Relaxed structures from a DFT study of rutile TiO2 with 1 Sn for Ti in 8 formula units; (001) film at +2% biaxial strain

They can include metastable forms, forms that only their symmetry keeps from distorting, and reference structures, such as a clean host or a free molecule. Many lattices were held, and may come from another functional. Learned potentials proposed many of the starting structures, and made any amorphous part.

A crystal, started in the rutile structure (SnTi7O16), loosely relaxed in PBEsol while clamped as a (001) film:
{"group": "C2", "cell": {"a": 13.525, "b": 6.652, "c": 6.684, "beta": 119.53}, "sites": [["O", "4c", 0, 0.3739, 0.8069], ["O", "4c", 0.0002, 0.8741, 0.6881], ["O", "4c", 0.1239, 0.1828, 0.6223], ["O", "4c", 0.124, 0.5679, 0.6232], ["O", "4c", 0.1326, 0.6743, 0.1322], ["O", "4c", 0.1331, 0.0762, 0.1325], ["O", "4c", 0.2482, 0.8743, 0.9391], ["O", "4c", 0.2487, 0.8744, 0.5554], ["Sn", "2a", 0, 0.8765, 0], ["Ti", "2b", 0, 0.3619, 0.5], ["Ti", "4c", 0.1247, 0.374, 0.1069], ["Ti", "4c", 0.1264, 0.8596, 0.6381], ["Ti", "4c", 0.2461, 0.3719, 0.7177]]}

A crystal, started in the rutile structure (16 O, 1 Sn and 7 Ti atoms), relaxed in PBEsol while clamped as a (001) film:
24
Lattice="4.704 4.7039 0 4.7262 -4.7262 -0.002 -4.7185 0.0198 -5.8839" pbc="T T T"
Ti -0.001 4.589 -5.866
O -1.406 -1.411 -5.802
O 1.406 1.408 -5.801
Ti 2.171 -2.301 -4.474
O 0.913 -0.92 -4.406
O -0.9 0.905 -4.396
O 3.807 0.904 -4.433
Ti 2.531 2.303 -4.368
O 0.894 3.809 -4.442
O 1.426 -3.313 -3.043
O 3.317 -1.424 -3.039
Ti 0.032 0.116 -2.958
Ti 4.698 -0.093 -2.948
O 1.451 1.441 -2.94
O 3.266 3.246 -2.93
O 3.848 -3.846 -1.486
Sn 2.372 -2.38 -1.479
O 0.897 -0.899 -1.478
O 5.638 -0.934 -1.486
O 3.822 0.883 -1.486
Ti 2.284 2.435 -1.478
Ti 4.666 0.124 -0.004
O 1.443 1.448 -0.032
O 3.259 3.255 -0.021

A crystal, started in the rutile structure (16 O, 1 Sn and 7 Ti atoms), relaxed in r2SCAN+rVV10 while clamped as a (001) film:
24
Lattice="4.6962 4.6962 0 4.7076 -4.7076 -0.0005 -4.7033 0.0107 -5.9007" pbc="T T T"
Ti 0.002 4.593 -5.886
O -1.404 -1.41 -5.825
O 1.406 1.404 -5.827
Ti 2.187 -2.303 -4.481
O 0.901 3.792 -4.452
O 0.914 -0.918 -4.417
O -0.901 0.906 -4.412
O 3.794 0.906 -4.446
Ti 2.507 2.304 -4.385
O 1.417 -3.3 -3.042
O 3.303 -1.417 -3.038
Ti 4.701 -0.092 -2.957
Ti 0.022 0.102 -2.969
O 1.446 1.436 -2.947
O 3.262 3.244 -2.941
O 3.827 -3.827 -1.488
Sn 2.361 -2.366 -1.483
O 0.895 -0.896 -1.48
O 5.62 -0.925 -1.488
O 3.802 0.894 -1.485
Ti 2.309 2.399 -1.482
Ti 4.66 0.113 -0.005
O 1.439 1.443 -0.026
O 3.255 3.252 -0.02

A crystal, started in the rutile structure (SnTi7O16), relaxed in LDA while clamped as a (001) film:
{"group": "P-1", "cell": {"a": 6.602, "b": 6.603, "c": 7.471, "alpha": 116.2, "beta": 116.17, "gamma": 90.0}, "sites": [["O", "2i", 0.0548, 0.2483, 0.4975], ["O", "2i", 0.1226, 0.8169, 0.2465], ["O", "2i", 0.1239, 0.4308, 0.2481], ["O", "2i", 0.1882, 0.9999, 0.9997], ["O", "2i", 0.3058, 0.4994, 0.9991], ["O", "2i", 0.3679, 0.069, 0.7345], ["O", "2i", 0.368, 0.6655, 0.7343], ["O", "2i", 0.4421, 0.2483, 0.4965], ["Sn", "1d", 0.5, 0, 0], ["Ti", "1c", 0, 0.5, 0], ["Ti", "2i", 0.1352, 0.1368, 0.2538], ["Ti", "2i", 0.2263, 0.7557, 0.4912], ["Ti", "2i", 0.3879, 0.3821, 0.7503]]}
